Relaxed structures from a DFT study of these cases:
- MoO2Cl2 adsorbed on a full inhibitor layer of (dimethylamino)trimethylsilane (bound by SiMe3(NMe2) → SiC3H9* + C2H6N*; 1.3 per nm²) on bare C54-TiSi2(001)
- MoO2Cl2 adsorbed on a full inhibitor layer of (dimethylamino)trimethylsilane (bound by SiMe3(NMe2) → SiC3H9* + C2H6N*; 1.3 per nm²), less one molecule per cell, on bare C54-TiSi2(001)
- the reaction MoO2Cl2 → MoO2Cl* + Cl* at a full inhibitor layer of (dimethylamino)trimethylsilane (bound by SiMe3(NMe2) → SiC3H9* + C2H6N*; 1.3 per nm²), less one molecule per cell, on bare C54-TiSi2(001)

They can include metastable forms and reference structures, such as a clean host or a free molecule. Learned potentials proposed many of the starting structures, and made any amorphous part.

A slab (C10Cl2H30MoN2O2Si66Ti32), relaxed in r2SCAN+rVV10 with the first 48 atoms held:
145
Lattice="12.5473 0 0 -1.763 12.492 0 0 0 25" pbc="T T F"
Si 4.962 0.254 6
Ti 2.242 0.781 6
Si 12.07 1.307 6
Si 9.447 1.816 6
Ti 6.727 2.342 6
Si 4.008 2.869 6
Si 1.384 3.377 6
Ti 11.212 3.904 6
Si 8.493 4.43 6
Si 5.869 4.939 6
Ti 3.15 5.465 6
Si 0.43 5.992 6
Si 10.354 6.5 6
Ti 7.634 7.027 6
Si 4.915 7.553 6
Si 2.292 8.062 6
Ti -0.428 8.588 6
Si 9.4 9.115 6
Si 6.776 9.623 6
Ti 4.057 10.15 6
Si 1.338 10.676 6
Si -1.286 11.184 6
Ti 8.542 11.711 6
Si 5.822 12.238 6
Ti 0 0 8.127
Si 9.828 0.527 8.127
Si 7.204 1.035 8.127
Ti 4.485 1.562 8.127
Si 1.765 2.088 8.127
Si 11.689 2.596 8.127
Ti 8.97 3.123 8.127
Si 6.25 3.65 8.127
Si 3.627 4.158 8.127
Ti 0.907 4.684 8.127
Si 10.735 5.211 8.127
Si 8.112 5.719 8.127
Ti 5.392 6.246 8.127
Si 2.673 6.773 8.127
Si 0.049 7.281 8.127
Ti 9.877 7.808 8.127
Si 7.158 8.334 8.127
Si 4.534 8.842 8.127
Ti 1.815 9.369 8.127
Si -0.905 9.896 8.127
Si 9.019 10.404 8.127
Ti 6.299 10.931 8.127
Si 3.58 11.457 8.127
Si 0.956 11.965 8.127
Si 3.574 0.473 10.222
Ti -0.872 6.235 10.227
Si 0.943 8.271 10.222
Si 5.397 9.909 10.237
Si 7.192 12.044 10.228
Si 0.894 1.036 10.296
Ti 10.771 1.584 10.34
Si 8.032 2.088 10.304
Si 5.43 2.581 10.308
Ti 2.684 3.13 10.265
Si -0.012 3.649 10.285
Si 9.931 4.145 10.284
Ti 7.201 4.689 10.331
Si 4.46 5.197 10.307
Si 1.841 5.734 10.26
Si 8.971 6.751 10.293
Si 6.338 7.266 10.253
Ti 3.635 7.775 10.344
Si 10.804 8.85 10.28
Si 2.716 10.387 10.256
Ti 0.013 10.953 10.339
Si 9.847 11.478 10.277
Ti 4.499 12.488 10.269
Ti 8.101 9.352 10.353
Si 3.134 1.642 12.226
Si 0.385 9.394 12.21
Si 7.548 10.877 12.24
Si 2.221 4.58 12.304
Si -0.425 4.891 12.346
Si 11.115 7.519 12.292
Ti 5.863 8.623 12.318
Si 3.052 9.196 12.317
Si 4.946 11.05 12.319
Si 11.384 0.188 12.369
Si 5.626 1.209 12.411
Si 7.783 3.363 12.438
Si 6.619 6.155 12.368
Ti 2.178 11.633 12.441
Ti 0.504 2.348 12.454
Ti 9.474 5.48 12.52
Ti 1.318 7.021 12.463
Ti 10.208 10.126 12.455
Ti 8.441 0.787 12.593
Si 10.4 2.877 12.603
Ti 4.956 3.812 12.595
Si 4.088 6.491 12.637
Si 8.615 7.973 12.581
Si -0.378 12.34 12.644
N 9.072 8.982 14.141
N 0.697 11.841 14.166
O 7.906 0.789 14.347
H 1.489 2.331 14.303
Mo 6.734 2.311 14.299
O 5.069 3.293 14.338
H 7.085 9.766 14.318
H -0.258 9.96 14.423
H 1.025 7.937 14.495
H 3.299 1.272 14.643
Cl 8.75 5.571 14.724
H 10.894 8.01 14.681
Si 11.33 2.326 14.835
H 0.933 6.155 14.759
Si 3.386 6.905 14.893
C 7.927 9.448 14.945
C 0.676 2.669 14.977
C 1.48 7.073 15.015
C 0.247 10.729 15.012
C 3.047 0.322 15.114
C 10.046 8.514 15.148
H 0.825 3.734 15.152
H 3.819 9.382 15.188
H 9.793 12.317 15.175
H 1.095 10.256 15.52
H 2.214 12.408 15.529
H 9.938 0.417 15.605
C 11.006 0.648 15.635
H 7.588 8.64 15.604
H 8.197 10.316 15.555
H 3.314 4.533 15.673
H 5.209 8.403 15.673
C 4.116 8.453 15.68
H 10.411 9.374 15.718
H 10.999 4.592 15.848
H 9.584 7.809 15.841
H -0.455 11.09 15.774
H 2.364 0.507 15.95
H 0.929 2.142 15.901
C 3.778 5.46 16.011
C 10.766 3.563 16.121
H 4.85 5.264 16.073
H 1.245 7.262 16.067
H 9.697 3.49 16.321
Cl 7.028 2.69 16.623
H 11.305 0.727 16.686
H 3.807 8.507 16.729
H 11.31 3.31 17.037
H 3.409 5.692 17.016

A slab (C10Cl2H30MoN2O2Si66Ti32), relaxed in r2SCAN+rVV10 with the first 48 atoms held:
145
Lattice="12.5473 0 0 -1.763 12.492 0 0 0 25" pbc="T T F"
Si 4.962 0.254 6
Ti 2.242 0.781 6
Si 12.07 1.307 6
Si 9.447 1.816 6
Ti 6.727 2.342 6
Si 4.008 2.869 6
Si 1.384 3.377 6
Ti 11.212 3.904 6
Si 8.493 4.43 6
Si 5.869 4.939 6
Ti 3.15 5.465 6
Si 0.43 5.992 6
Si 10.354 6.5 6
Ti 7.634 7.027 6
Si 4.915 7.553 6
Si 2.292 8.062 6
Ti -0.428 8.588 6
Si 9.4 9.115 6
Si 6.776 9.623 6
Ti 4.057 10.15 6
Si 1.338 10.676 6
Si -1.286 11.184 6
Ti 8.542 11.711 6
Si 5.822 12.238 6
Ti 0 0 8.127
Si 9.828 0.527 8.127
Si 7.204 1.035 8.127
Ti 4.485 1.562 8.127
Si 1.765 2.088 8.127
Si 11.689 2.596 8.127
Ti 8.97 3.123 8.127
Si 6.25 3.65 8.127
Si 3.627 4.158 8.127
Ti 0.907 4.684 8.127
Si 10.735 5.211 8.127
Si 8.112 5.719 8.127
Ti 5.392 6.246 8.127
Si 2.673 6.773 8.127
Si 0.049 7.281 8.127
Ti 9.877 7.808 8.127
Si 7.158 8.334 8.127
Si 4.534 8.842 8.127
Ti 1.815 9.369 8.127
Si -0.905 9.896 8.127
Si 9.019 10.404 8.127
Ti 6.299 10.931 8.127
Si 3.58 11.457 8.127
Si 0.956 11.965 8.127
Si 3.572 0.484 10.241
Si 8.075 2.023 10.242
Ti 11.668 6.221 10.213
Si 6.307 7.299 10.241
Si 0.938 8.262 10.216
Si 7.197 12.034 10.232
Ti 6.269 0.017 10.303
Si 0.92 1.04 10.283
Ti 10.81 1.545 10.296
Si 5.416 2.593 10.307
Ti 2.687 3.129 10.28
Si -0.013 3.666 10.3
Si 9.935 4.117 10.306
Ti 7.159 4.707 10.303
Si 4.442 5.225 10.289
Si 1.827 5.75 10.256
Si 8.967 6.714 10.293
Ti 3.626 7.795 10.327
Si 10.819 8.812 10.294
Si 5.379 9.939 10.251
Si 2.708 10.404 10.259
Ti 0.009 10.946 10.348
Si 9.855 11.449 10.279
Ti 8.099 9.343 10.393
Si 0.423 9.39 12.201
Si 3.175 1.638 12.268
Si 7.828 3.349 12.269
Si 2.274 4.62 12.291
Si 6.633 6.212 12.343
Si 11.127 7.429 12.321
Ti 5.857 8.651 12.314
Si 3.082 9.215 12.31
Si 7.582 10.934 12.268
Si 11.404 0.156 12.366
Ti 0.52 2.362 12.437
Si -0.484 4.955 12.374
Si 4.967 11.096 12.375
Ti 8.487 0.852 12.49
Si 5.703 1.319 12.509
Si 10.459 2.736 12.521
Ti 5.008 3.903 12.506
Ti 9.369 5.371 12.502
Ti 1.332 7.036 12.476
Ti 10.23 10.076 12.458
Ti 2.182 11.645 12.457
Si 4.08 6.554 12.636
Si 8.645 7.888 12.598
Si -0.396 12.352 12.629
O 8.176 4.129 13.807
N 9.074 8.869 14.176
N 0.53 11.779 14.163
H 1.606 2.639 14.271
Mo 6.723 2.729 14.305
O 5.416 4.083 14.304
H 7.138 9.778 14.305
H -0.512 9.925 14.315
H 0.799 7.857 14.407
H 3.188 1.146 14.709
H 10.843 7.814 14.737
Si 11.493 2.38 14.776
Cl 8.441 0.987 14.892
C 0.78 2.939 14.949
Si 3.282 7.005 14.873
H 0.834 4.021 15.042
H 0.863 6.172 15.015
C 1.369 7.141 15.031
C 7.926 9.37 14.951
C -0.033 10.678 14.952
C 2.846 0.218 15.16
C 9.935 8.219 15.184
H 3.598 9.493 15.197
H 9.223 12.416 15.197
H 10.781 4.702 15.346
H 0.751 10.165 15.521
H 5.054 8.599 15.624
H 7.495 8.563 15.558
H 8.223 10.184 15.62
H 1.951 12.258 15.648
C 11.434 0.751 15.746
H 3.3 4.632 15.672
H 9.406 7.396 15.683
C 3.962 8.577 15.665
H -0.784 11.054 15.657
C 10.654 3.716 15.803
H 2.111 0.451 15.939
H 1.093 2.495 15.898
H 9.588 3.527 15.922
H 10.218 8.951 15.948
H 12.454 0.467 16.014
H 1.225 7.553 16.035
Cl 5.56 1.721 16.126
C 3.64 5.596 16.052
H 4.707 5.495 16.243
H 10.86 0.889 16.665
H 3.68 8.598 16.724
H 11.125 3.735 16.791
H 3.126 5.805 16.996

A slab (C10Cl2H30MoN2O2Si66Ti32), relaxed in r2SCAN+rVV10 with the first 48 atoms held:
145
Lattice="12.5473 0 0 -1.763 12.492 0 0 0 25" pbc="T T F"
Si 4.962 0.254 6
Ti 2.242 0.781 6
Si 12.07 1.307 6
Si 9.447 1.816 6
Ti 6.727 2.342 6
Si 4.008 2.869 6
Si 1.384 3.377 6
Ti 11.212 3.904 6
Si 8.493 4.43 6
Si 5.869 4.939 6
Ti 3.15 5.465 6
Si 0.43 5.992 6
Si 10.354 6.5 6
Ti 7.634 7.027 6
Si 4.915 7.553 6
Si 2.292 8.062 6
Ti -0.428 8.588 6
Si 9.4 9.115 6
Si 6.776 9.623 6
Ti 4.057 10.15 6
Si 1.338 10.676 6
Si -1.286 11.184 6
Ti 8.542 11.711 6
Si 5.822 12.238 6
Ti 0 0 8.127
Si 9.828 0.527 8.127
Si 7.204 1.035 8.127
Ti 4.485 1.562 8.127
Si 1.765 2.088 8.127
Si 11.689 2.596 8.127
Ti 8.97 3.123 8.127
Si 6.25 3.65 8.127
Si 3.627 4.158 8.127
Ti 0.907 4.684 8.127
Si 10.735 5.211 8.127
Si 8.112 5.719 8.127
Ti 5.392 6.246 8.127
Si 2.673 6.773 8.127
Si 0.049 7.281 8.127
Ti 9.877 7.808 8.127
Si 7.158 8.334 8.127
Si 4.534 8.842 8.127
Ti 1.815 9.369 8.127
Si -0.905 9.896 8.127
Si 9.019 10.404 8.127
Ti 6.299 10.931 8.127
Si 3.58 11.457 8.127
Si 0.956 11.965 8.127
Si 3.571 0.478 10.234
Ti -0.879 6.241 10.218
Si 0.944 8.266 10.217
Si 5.384 9.914 10.239
Si 7.18 12.049 10.239
Si 0.897 1.046 10.287
Si 8.037 2.077 10.287
Si 5.418 2.592 10.319
Ti 2.689 3.128 10.27
Si 0.002 3.643 10.266
Si 9.927 4.139 10.254
Ti 7.194 4.691 10.323
Si 4.464 5.194 10.314
Si 1.849 5.73 10.26
Si 8.969 6.759 10.255
Si 6.32 7.27 10.271
Ti 3.634 7.774 10.328
Si 10.808 8.855 10.268
Si 2.711 10.387 10.261
Ti 0.004 10.953 10.342
Si 9.832 11.48 10.29
Ti 4.501 12.484 10.258
Ti 10.777 1.583 10.385
Ti 8.091 9.349 10.381
Si 0.434 9.397 12.205
Si 3.127 1.643 12.251
Si 2.246 4.582 12.315
Si -0.412 4.88 12.3
Ti 9.488 5.471 12.337
Si 11.134 7.544 12.274
Ti 5.846 8.642 12.321
Si 3.062 9.178 12.31
Si 7.561 10.909 12.256
Si 4.917 11.067 12.322
Si 11.373 0.129 12.421
Si 5.661 1.218 12.404
Ti 0.479 2.37 12.444
Si 7.867 3.314 12.354
Si 6.678 6.183 12.399
Ti 8.376 0.778 12.506
Ti 1.338 7.024 12.46
Ti 10.243 10.099 12.456
Ti 2.148 11.618 12.452
Si 10.374 2.973 12.641
Ti 5.011 3.818 12.607
Si 4.086 6.537 12.623
Si 8.649 7.925 12.607
Si -0.406 12.368 12.607
N 0.509 11.781 14.141
N 9.092 8.899 14.175
H 1.384 2.942 14.277
H 7.195 9.883 14.323
H -0.635 9.993 14.315
O 5.17 3.696 14.385
H 0.758 7.708 14.423
Mo 6.729 2.522 14.488
H 3.2 1.142 14.679
H 10.829 7.787 14.717
Cl 8.14 0.465 14.849
Si 11.27 2.889 14.898
Si 3.317 7.044 14.855
C -0.121 10.731 14.944
C 0.619 2.573 14.993
O 7.959 3.629 14.963
H 11.218 5.421 14.953
C 1.402 7.049 15.042
C 7.979 9.458 14.963
C 2.977 0.162 15.098
H 0.982 6.04 15.052
H 0.813 1.521 15.198
C 9.942 8.225 15.176
H 3.457 9.559 15.169
H 2.17 12.205 15.393
H 5.005 8.786 15.487
H 0.624 10.177 15.528
C 10.966 4.599 15.628
C 3.922 8.671 15.6
H 7.527 8.68 15.592
H 8.323 10.271 15.609
H -0.854 11.165 15.636
H 9.392 7.423 15.685
H 3.44 4.714 15.767
H 10.823 0.634 15.906
H 0.907 3.131 15.892
H 9.908 4.672 15.888
H 10.262 8.949 15.932
H 2.394 0.307 16.014
H 1.239 7.468 16.041
H 4.892 5.607 16.139
C 3.808 5.698 16.057
C 10.735 1.674 16.224
Cl 5.557 1.604 16.38
H 9.709 1.85 16.541
H 11.557 4.723 16.542
H 3.715 8.662 16.676
H 3.401 5.959 17.04
H 11.397 1.831 17.083

A slab (C10Cl2H30MoN2O2Si66Ti32), relaxed in r2SCAN+rVV10 with the first 48 atoms held:
145
Lattice="12.5473 0 0 -1.763 12.492 0 0 0 25" pbc="T T F"
Si 4.962 0.254 6
Ti 2.242 0.781 6
Si 12.07 1.307 6
Si 9.447 1.816 6
Ti 6.727 2.342 6
Si 4.008 2.869 6
Si 1.384 3.377 6
Ti 11.212 3.904 6
Si 8.493 4.43 6
Si 5.869 4.939 6
Ti 3.15 5.465 6
Si 0.43 5.992 6
Si 10.354 6.5 6
Ti 7.634 7.027 6
Si 4.915 7.553 6
Si 2.292 8.062 6
Ti -0.428 8.588 6
Si 9.4 9.115 6
Si 6.776 9.623 6
Ti 4.057 10.15 6
Si 1.338 10.676 6
Si -1.286 11.184 6
Ti 8.542 11.711 6
Si 5.822 12.238 6
Ti 0 0 8.127
Si 9.828 0.527 8.127
Si 7.204 1.035 8.127
Ti 4.485 1.562 8.127
Si 1.765 2.088 8.127
Si 11.689 2.596 8.127
Ti 8.97 3.123 8.127
Si 6.25 3.65 8.127
Si 3.627 4.158 8.127
Ti 0.907 4.684 8.127
Si 10.735 5.211 8.127
Si 8.112 5.719 8.127
Ti 5.392 6.246 8.127
Si 2.673 6.773 8.127
Si 0.049 7.281 8.127
Ti 9.877 7.808 8.127
Si 7.158 8.334 8.127
Si 4.534 8.842 8.127
Ti 1.815 9.369 8.127
Si -0.905 9.896 8.127
Si 9.019 10.404 8.127
Ti 6.299 10.931 8.127
Si 3.58 11.457 8.127
Si 0.956 11.965 8.127
Si 1.84 5.738 10.229
Ti -0.869 6.248 10.213
Si 0.92 8.314 10.204
Si 5.412 9.885 10.22
Si 7.184 12.034 10.232
Si 3.562 0.474 10.252
Si 0.899 1.039 10.29
Si 8.046 2.085 10.326
Si 5.401 2.64 10.251
Ti 2.684 3.129 10.294
Si -0.011 3.662 10.273
Si 9.926 4.151 10.262
Ti 7.203 4.679 10.293
Si 4.48 5.195 10.334
Si 8.971 6.759 10.262
Si 6.349 7.239 10.28
Si 10.807 8.854 10.274
Si 2.702 10.409 10.285
Si 9.838 11.471 10.287
Ti 4.505 12.467 10.273
Ti 10.778 1.581 10.363
Ti 3.637 7.777 10.351
Ti 8.099 9.34 10.375
Ti -0.003 10.951 10.351
Si 5.683 1.352 12.228
Si 0.524 9.441 12.235
Si 3.127 1.647 12.272
Si 2.265 4.666 12.305
Si -0.401 4.944 12.323
Si 11.16 7.539 12.285
Ti 5.853 8.601 12.311
Si 3.096 9.208 12.334
Si 7.573 10.888 12.257
Si 4.996 11.011 12.295
Si 11.378 0.163 12.4
Ti 0.467 2.375 12.431
Si 7.734 3.423 12.449
Ti 9.483 5.476 12.355
Si 6.63 6.041 12.401
Ti 1.317 7.032 12.353
Ti 4.938 3.808 12.526
Ti 10.248 10.101 12.472
Ti 8.433 0.789 12.575
Si 10.383 2.983 12.56
Si 8.643 7.942 12.606
Ti 2.237 11.689 12.565
Si -0.427 12.342 12.594
Si 4.11 6.488 12.703
N 9.142 8.921 14.177
H -0.652 9.875 14.211
N 0.266 11.806 14.221
H 1.379 2.623 14.338
O 8.102 0.82 14.37
Mo 6.823 2.259 14.432
H 7.292 9.992 14.368
H 10.813 7.703 14.717
Cl 3.514 12.406 14.675
Si 11.246 2.797 14.82
H 2.768 1.186 14.897
Cl 4.583 3.291 14.885
C -0.421 10.705 14.893
C 0.593 3.07 14.981
H 0.779 4.142 14.994
C 8.105 9.594 14.985
H 10.955 5.251 15.097
Si 4.084 7.052 15.06
H 4.812 9.495 15.111
C 9.946 8.183 15.173
H 3.07 9.367 15.247
C 2.258 0.305 15.278
O 7.602 3.457 15.381
H 1.637 6.636 15.419
H -1.356 11.052 15.359
H 11.258 0.399 15.506
H 6.515 7.045 15.51
C 4.007 8.881 15.526
H 8.529 10.441 15.534
C 10.617 4.367 15.647
H 1.306 0.594 15.736
H 9.528 4.367 15.717
H 2.584 5.176 15.742
H 5.91 5.408 15.699
H 9.343 7.408 15.663
H 7.667 8.898 15.71
H 0.209 10.269 15.677
H 9.737 1.176 15.937
C 10.816 1.321 15.893
C 2.571 6.261 15.857
C 5.669 6.455 15.873
H 10.299 8.873 15.946
H 0.853 2.666 15.964
H 1.135 12.364 16.05
H 4.1 8.934 16.618
H 11.035 4.434 16.658
H 11.197 1.491 16.905
H 2.543 6.492 16.927
H 5.595 6.617 16.954

A slab (C10Cl2H30MoN2O2Si66Ti32), relaxed in r2SCAN+rVV10 with the first 48 atoms held:
145
Lattice="12.5473 0 0 -1.763 12.492 0 0 0 25" pbc="T T F"
Si 4.962 0.254 6
Ti 2.242 0.781 6
Si 12.07 1.307 6
Si 9.447 1.816 6
Ti 6.727 2.342 6
Si 4.008 2.869 6
Si 1.384 3.377 6
Ti 11.212 3.904 6
Si 8.493 4.43 6
Si 5.869 4.939 6
Ti 3.15 5.465 6
Si 0.43 5.992 6
Si 10.354 6.5 6
Ti 7.634 7.027 6
Si 4.915 7.553 6
Si 2.292 8.062 6
Ti -0.428 8.588 6
Si 9.4 9.115 6
Si 6.776 9.623 6
Ti 4.057 10.15 6
Si 1.338 10.676 6
Si -1.286 11.184 6
Ti 8.542 11.711 6
Si 5.822 12.238 6
Ti 0 0 8.127
Si 9.828 0.527 8.127
Si 7.204 1.035 8.127
Ti 4.485 1.562 8.127
Si 1.765 2.088 8.127
Si 11.689 2.596 8.127
Ti 8.97 3.123 8.127
Si 6.25 3.65 8.127
Si 3.627 4.158 8.127
Ti 0.907 4.684 8.127
Si 10.735 5.211 8.127
Si 8.112 5.719 8.127
Ti 5.392 6.246 8.127
Si 2.673 6.773 8.127
Si 0.049 7.281 8.127
Ti 9.877 7.808 8.127
Si 7.158 8.334 8.127
Si 4.534 8.842 8.127
Ti 1.815 9.369 8.127
Si -0.905 9.896 8.127
Si 9.019 10.404 8.127
Ti 6.299 10.931 8.127
Si 3.58 11.457 8.127
Si 0.956 11.965 8.127
Si 3.577 0.481 10.239
Si 8.079 2.018 10.242
Ti 11.667 6.221 10.215
Si 6.302 7.302 10.24
Si 0.938 8.264 10.217
Si 7.2 12.033 10.234
Ti 6.268 0.016 10.303
Si 0.92 1.038 10.283
Ti 10.812 1.544 10.292
Si 5.414 2.592 10.306
Ti 2.687 3.129 10.281
Si -0.01 3.666 10.302
Si 9.936 4.116 10.308
Ti 7.158 4.709 10.299
Si 4.441 5.231 10.29
Si 1.824 5.753 10.255
Si 8.966 6.714 10.293
Ti 3.623 7.798 10.32
Si 10.818 8.816 10.293
Si 5.378 9.94 10.252
Si 2.712 10.401 10.259
Ti 0.01 10.946 10.348
Si 9.854 11.451 10.281
Ti 8.098 9.344 10.395
Si 0.416 9.387 12.204
Si 3.171 1.63 12.265
Si 7.815 3.347 12.261
Si 2.285 4.625 12.289
Si 6.635 6.213 12.339
Si 11.123 7.434 12.32
Ti 5.856 8.651 12.315
Si 3.077 9.208 12.31
Si 7.571 10.932 12.271
Si 11.396 0.159 12.369
Ti 0.526 2.361 12.435
Si -0.489 4.951 12.378
Si 4.958 11.094 12.374
Ti 8.489 0.853 12.495
Si 5.702 1.317 12.512
Si 10.463 2.721 12.521
Ti 5.009 3.908 12.501
Ti 9.364 5.369 12.503
Ti 1.339 7.04 12.478
Ti 10.223 10.077 12.461
Ti 2.183 11.645 12.455
Si 4.073 6.569 12.623
Si 8.641 7.886 12.597
Si -0.402 12.339 12.638
O 8.185 4.124 13.796
N 9.063 8.862 14.178
N 0.554 11.775 14.167
H 1.621 2.655 14.273
Mo 6.722 2.732 14.304
O 5.418 4.091 14.298
H 7.129 9.773 14.307
H -0.463 9.908 14.338
H 0.683 7.744 14.384
H 3.188 1.156 14.706
H 10.831 7.804 14.734
Si 11.511 2.354 14.764
Cl 8.431 0.993 14.899
Si 3.238 7.011 14.858
C 0.789 2.931 14.951
C 7.91 9.353 14.952
C 0.049 10.649 14.962
H 0.831 4.012 15.069
C 1.324 7.136 15.055
C 2.87 0.221 15.158
H 0.859 6.157 15.182
C 9.926 8.214 15.185
H 3.566 9.499 15.205
H 9.027 12.475 15.335
H 10.781 4.657 15.365
H 7.474 8.538 15.544
H 0.871 10.133 15.468
H -0.038 0.271 15.61
H 3.274 4.634 15.65
H 5.025 8.591 15.59
H 8.206 10.156 15.635
H 1.991 12.274 15.629
C 11.513 0.708 15.698
H 9.397 7.394 15.687
C 3.934 8.574 15.654
H -0.66 10.998 15.723
C 10.65 3.665 15.806
H 1.097 2.467 15.893
H 9.584 3.473 15.911
H 10.214 8.947 15.945
H 2.145 0.437 15.952
C 3.612 5.599 16.03
H 1.214 7.671 16.004
Cl 5.557 1.75 16.139
H 4.681 5.502 16.215
H 3.674 8.579 16.718
H 11.305 0.892 16.757
H 11.11 3.669 16.8
H 3.102 5.804 16.978

A slab (C5Cl2H15MoNO2Si65Ti32), relaxed in r2SCAN+rVV10 with the first 48 atoms held:
123
Lattice="12.5473 0 0 -1.763 12.492 0 0 0 22.5" pbc="T T F"
Si 4.962 0.254 6
Ti 2.242 0.781 6
Si 12.07 1.307 6
Si 9.447 1.816 6
Ti 6.727 2.342 6
Si 4.008 2.869 6
Si 1.384 3.377 6
Ti 11.212 3.904 6
Si 8.493 4.43 6
Si 5.869 4.939 6
Ti 3.15 5.465 6
Si 0.43 5.992 6
Si 10.354 6.5 6
Ti 7.634 7.027 6
Si 4.915 7.553 6
Si 2.292 8.062 6
Ti -0.428 8.588 6
Si 9.4 9.115 6
Si 6.776 9.623 6
Ti 4.057 10.15 6
Si 1.338 10.676 6
Si -1.286 11.184 6
Ti 8.542 11.711 6
Si 5.822 12.238 6
Ti 0 0 8.127
Si 9.828 0.527 8.127
Si 7.204 1.035 8.127
Ti 4.485 1.562 8.127
Si 1.765 2.088 8.127
Si 11.689 2.596 8.127
Ti 8.97 3.123 8.127
Si 6.25 3.65 8.127
Si 3.627 4.158 8.127
Ti 0.907 4.684 8.127
Si 10.735 5.211 8.127
Si 8.112 5.719 8.127
Ti 5.392 6.246 8.127
Si 2.673 6.773 8.127
Si 0.049 7.281 8.127
Ti 9.877 7.808 8.127
Si 7.158 8.334 8.127
Si 4.534 8.842 8.127
Ti 1.815 9.369 8.127
Si -0.905 9.896 8.127
Si 9.019 10.404 8.127
Ti 6.299 10.931 8.127
Si 3.58 11.457 8.127
Si 0.956 11.965 8.127
Ti -0.872 6.234 10.213
Si 5.401 9.883 10.213
Si 7.188 12.019 10.237
Si 3.572 0.527 10.332
Si 0.921 1.05 10.281
Ti 10.76 1.575 10.329
Si 8.016 2.097 10.278
Si 5.371 2.659 10.252
Ti 2.7 3.115 10.327
Si -0.02 3.652 10.317
Si 9.928 4.137 10.263
Ti 7.206 4.699 10.251
Si 4.478 5.192 10.301
Si 1.857 5.694 10.274
Si 8.977 6.749 10.26
Si 6.32 7.266 10.259
Ti 3.619 7.787 10.281
Si 0.905 8.317 10.268
Si 10.835 8.825 10.301
Si 2.717 10.414 10.291
Ti 0.021 10.922 10.295
Si 9.864 11.461 10.277
Ti 4.498 12.475 10.291
Ti 8.113 9.34 10.389
Si 5.952 1.459 12.295
Si 7.7 3.388 12.316
Si 11.226 7.456 12.34
Ti 5.837 8.588 12.334
Si 7.509 10.873 12.27
Si 4.941 10.971 12.279
Si 11.231 0.134 12.361
Si 2.157 4.531 12.393
Si -0.442 5.002 12.387
Ti 9.462 5.441 12.36
Si 6.758 6.143 12.375
Si 4.167 6.407 12.398
Ti 1.403 7.023 12.406
Si 3.108 9.152 12.377
Si 0.477 9.475 12.365
Si -0.482 12.35 12.365
Ti 8.351 0.751 12.507
Si 3.161 1.757 12.503
Ti 0.421 2.338 12.498
Si 10.152 2.8 12.525
Ti 4.999 3.839 12.525
Ti 10.256 10.14 12.478
Si 8.731 7.923 12.583
Ti 2.306 11.76 12.574
O 6.765 0.975 13.81
N 9.082 8.892 14.165
H 7.089 9.66 14.294
Mo 4.755 1.278 14.357
O 2.734 11.911 14.374
H 0.503 3.324 14.618
H 0.387 1.522 14.726
H 10.949 8.019 14.717
Si 10.616 2.563 14.826
Cl 5.367 3.685 14.902
C 7.898 9.294 14.94
C -0.056 2.478 15.054
H 10.414 5.033 15.112
C 10.021 8.361 15.173
H 10.274 0.15 15.37
H 8.873 4.205 15.468
H 7.52 8.448 15.528
H 8.776 1.069 15.61
C 9.96 4.153 15.585
H 8.133 10.115 15.625
C 9.863 1.096 15.731
H 9.578 7.522 15.724
Cl 2.991 1.616 15.88
H 10.263 9.152 15.889
H 0.221 2.522 16.11
H 10.185 4.208 16.655
H 10.077 1.17 16.802
